Relaxed structures: P-62m Pt2Ge(10-10) on Pmmn Cu3Sn(001)

4 cells of Pt2Ge(10-10) on 4 of Cu3Sn(001), with [0001] along [110]; the film is strained by +0.5% and −2.4% in the plane and +1.5% along its normal. The learned potential PET-MAD placed the film on the substrate, for up to three pairs of terminations. DFT then relaxed up to 6 Å on each side of the interface, with the rest of the substrate held and the rest of the film rigid, and the same atoms of each slab alone.

The interface (72 Cu, 24 Ge, 48 Pt and 24 Sn atoms), relaxed in r2SCAN+rVV10:
168
Lattice="4.282 5.4595 0 -8.5639 10.9189 0 0 0 38.4" pbc="T T F"
Sn -2.142 5.46 6.891
Sn 2.14 5.46 6.891
Sn -6.424 10.92 6.891
Sn -2.142 10.92 6.891
Cu -2.141 2.729 7.294
Cu 2.141 2.728 7.294
Cu -6.423 8.188 7.294
Cu -2.141 8.188 7.294
Cu 0.002 1.388 7.815
Cu 0 4.071 7.817
Cu -4.28 6.847 7.815
Cu 0.002 6.847 7.815
Cu -4.282 9.53 7.817
Cu 0 9.53 7.817
Cu -4.28 12.307 7.815
Cu -4.282 14.99 7.817
Cu -2.141 4.147 9.338
Cu 2.141 4.147 9.338
Cu -2.141 6.771 9.338
Cu 2.141 6.771 9.338
Cu -6.423 9.606 9.338
Cu -2.141 9.606 9.338
Cu -6.423 12.231 9.338
Cu -2.141 12.231 9.338
Cu -0.001 0.001 9.959
Cu -4.283 5.46 9.959
Cu -0.001 5.46 9.959
Cu -4.283 10.92 9.959
Sn 0.002 2.73 10.193
Sn -4.28 8.189 10.193
Sn 0.002 8.189 10.193
Sn -4.28 13.649 10.193
Sn -2.141 5.46 11.697
Sn 2.141 5.46 11.697
Sn -6.423 10.919 11.697
Sn -2.141 10.919 11.697
Cu -2.141 2.73 11.882
Cu 2.141 2.73 11.882
Cu -6.423 8.189 11.882
Cu -2.141 8.189 11.882
Cu 0 1.378 12.575
Cu 0 4.081 12.575
Cu -4.282 6.838 12.575
Cu 0 6.838 12.575
Cu -4.282 9.541 12.575
Cu 0 9.541 12.575
Cu -4.282 12.297 12.575
Cu -4.282 15 12.575
Cu -2.141 4.108 14.061
Cu 2.141 4.108 14.061
Cu -2.141 6.811 14.061
Cu 2.141 6.811 14.061
Cu -6.423 9.568 14.061
Cu -2.141 9.568 14.061
Cu -6.423 12.27 14.061
Cu -2.141 12.27 14.061
Cu -4.259 5.45 14.72
Cu 0.011 5.466 14.711
Cu 4.268 5.463 14.72
Cu -4.3 10.918 14.698
Sn -0.011 2.76 14.938
Sn -4.279 8.183 14.925
Sn -4.287 13.649 14.943
Sn 0 8.177 14.979
Sn -6.462 10.976 16.426
Sn -2.15 10.956 16.356
Sn -2.08 5.465 16.474
Sn 2.125 5.498 16.51
Cu -6.396 8.212 16.645
Cu 2.128 2.764 16.676
Cu -2.172 8.128 16.735
Cu 2.129 8.203 16.73
Cu -4.297 9.716 17.137
Cu 0 1.452 17.238
Cu -4.279 6.686 17.203
Cu 0.018 9.55 17.308
Cu -4.289 12.361 17.339
Cu -4.301 14.952 17.288
Cu 0.013 4.146 17.358
Cu -0.016 6.946 17.504
Cu -2.147 9.684 18.617
Cu -6.447 9.654 18.749
Cu -2.098 4.165 18.846
Cu -2.253 12.237 18.82
Cu 2.162 4.154 18.909
Cu 2.125 6.783 18.931
Cu -6.353 12.29 18.858
Cu -2.14 6.72 19.11
Sn -4.315 8.265 19.236
Cu -8.554 10.911 19.251
Cu -0.001 5.448 19.525
Cu -4.332 10.953 19.475
Cu -0.193 11.099 19.515
Sn 0.049 2.694 19.589
Sn -0.004 8.481 19.788
Sn -4.211 13.725 19.783
Pt -2.239 10.119 21.057
Pt -6.657 10.857 21.084
Pt 2.143 2.8 21.332
Pt -2.762 4.874 21.265
Pt -0.706 0.975 21.502
Ge 1.432 5.291 21.506
Pt -0.764 6.799 21.604
Pt -3.609 7.62 21.642
Ge -1.642 12.332 21.753
Ge -4.56 10.001 21.878
Ge -1.163 3.298 22.149
Pt -3.356 13.955 22.282
Ge 0.232 8.804 22.907
Pt 2.942 4.579 23.511
Pt -3.324 11.4 23.514
Pt 0.005 4.859 23.585
Pt -2.105 8.798 23.648
Ge -7.397 10.572 23.569
Pt -0.268 11.18 23.585
Ge -5.308 12.986 23.571
Pt 0.701 2.093 23.651
Ge -2.115 6.272 23.671
Pt 1.996 7.287 23.718
Pt -5.135 8.689 23.91
Pt -2.405 4.234 25.203
Pt -3.339 13.799 25.235
Pt -0.202 7.06 25.285
Pt -5.562 11.065 25.25
Ge -0.484 2.831 25.647
Ge 1.678 5.425 25.591
Ge -3.496 9.69 25.573
Ge -1.47 12.235 25.562
Pt 0.127 0.192 25.835
Pt -3.021 6.989 25.919
Pt -6.163 13.804 25.871
Pt -0.851 9.729 25.954
Pt -0.378 4.962 27.277
Pt 1.763 7.692 27.277
Pt -5.731 9.057 27.277
Pt -3.59 11.786 27.277
Ge -3.112 4.953 27.463
Ge -0.971 7.683 27.463
Ge -6.324 11.778 27.463
Ge -4.183 14.508 27.463
Pt 0.318 2.23 27.854
Pt 2.459 4.96 27.854
Pt -2.894 9.054 27.854
Pt -0.753 11.784 27.854
Pt -2.068 4.057 29.392
Pt 0.073 6.787 29.392
Pt -5.28 10.881 29.392
Pt -3.139 13.611 29.392
Ge 0.542 4.243 29.527
Ge 2.683 6.973 29.527
Ge -4.81 8.338 29.527
Ge -2.669 11.068 29.527
Pt -2.821 6.817 29.801
Pt -0.68 9.547 29.801
Pt -8.174 10.912 29.801
Pt -6.033 13.642 29.801
Pt -0.059 2.514 31.19
Pt 2.082 5.244 31.19
Pt -3.271 9.339 31.19
Pt -1.13 12.069 31.19
Pt -0.844 5.295 31.55
Pt 1.297 8.025 31.55
Pt -6.197 9.39 31.55
Pt -4.056 12.12 31.55
Ge -3.368 5.056 31.551
Ge -1.227 7.785 31.551
Ge -6.579 11.88 31.551
Ge -4.438 14.61 31.551

The strained slab of P-62m Pt2Ge(10-10) alone (24 Ge and 48 Pt atoms), relaxed in r2SCAN+rVV10:
72
Lattice="4.282 5.4595 0 -8.5639 10.9189 0 0 0 24" pbc="T T F"
Ge -4.359 9.993 6.916
Ge -0.401 2.802 6.999
Pt -1.006 6.948 7.032
Pt -1.871 10.055 7.037
Pt 2.032 3.328 7.128
Pt 3.752 5.798 7.142
Pt -3.648 7.673 7.136
Ge 1.105 5.597 7.201
Ge -1.764 12.534 7.199
Pt -6.302 11.367 7.421
Pt -2.131 4.465 7.545
Pt -3.699 14.125 7.529
Ge 0.012 8.862 8.223
Pt 2.006 7.406 8.68
Pt -3.506 11.532 8.777
Pt -4.514 5.791 9.019
Pt -5.443 8.8 9.041
Ge -5.391 13.139 9.1
Pt 0.586 2.039 9.247
Ge -2.073 6.36 9.177
Ge -7.558 10.335 9.264
Pt -2.582 8.852 9.366
Pt -0.07 4.834 9.489
Pt 2.716 4.802 9.452
Pt -0.2 7.498 10.51
Pt -2.584 4.199 10.682
Pt -5.614 11.123 10.714
Pt -3.35 13.698 10.765
Ge -1.253 12.49 10.995
Ge -0.571 2.912 11.18
Ge 1.473 5.784 11.236
Ge -3.621 9.902 11.191
Pt -1.026 9.94 11.393
Pt -2.951 6.979 11.455
Pt -8.379 11.119 11.487
Pt -6.149 13.8 11.461
Pt -0.414 5.005 12.787
Pt 1.727 7.734 12.787
Pt -5.767 9.099 12.787
Pt -3.626 11.829 12.787
Ge -3.148 4.996 12.973
Ge -1.007 7.726 12.973
Ge -6.36 11.82 12.973
Ge -4.219 14.55 12.973
Pt 0.282 2.272 13.364
Pt 2.423 5.002 13.364
Pt -2.93 9.097 13.364
Pt -0.789 11.826 13.364
Pt -2.104 4.099 14.903
Pt 0.037 6.829 14.903
Pt -5.316 10.924 14.903
Pt -3.175 13.653 14.903
Ge 0.506 4.286 15.038
Ge 2.647 7.015 15.038
Ge -4.846 8.38 15.038
Ge -2.705 11.11 15.038
Pt -2.857 6.86 15.312
Pt -0.716 9.59 15.312
Pt -8.21 10.954 15.312
Pt -6.069 13.684 15.312
Pt -0.095 2.557 16.701
Pt 2.046 5.287 16.701
Pt -3.307 9.381 16.701
Pt -1.166 12.111 16.701
Ge -3.404 5.098 17.061
Pt -0.88 5.338 17.06
Ge -1.263 7.828 17.061
Pt 1.261 8.068 17.06
Pt -6.233 9.432 17.06
Ge -6.615 11.922 17.061
Pt -4.092 12.162 17.06
Ge -4.474 14.652 17.061
